Relaxed surfaces of Ge2Br (P-3m1)

Miller indices refer to the conventional cell with roughly a = 4.1 Å, c = 11.7 Å. A slab's termination, or an adsorbate's site, needn't be the most stable one. Unless it was free, the lattice is the bulk crystal's, which may come from another functional.

A (0001) slab (2 Br and 4 Ge atoms), relaxed in r2SCAN+rVV10:
6
Lattice="4.032 0 0 -2.016 3.4918 0 0 0 22.5214" pbc="T T F"
Br 2.016 1.164 6.955
Ge 2.016 1.164 9.263
Ge 0 0 10.036
Ge 0 0 12.486
Ge 0 2.328 13.258
Br 0 2.328 15.567
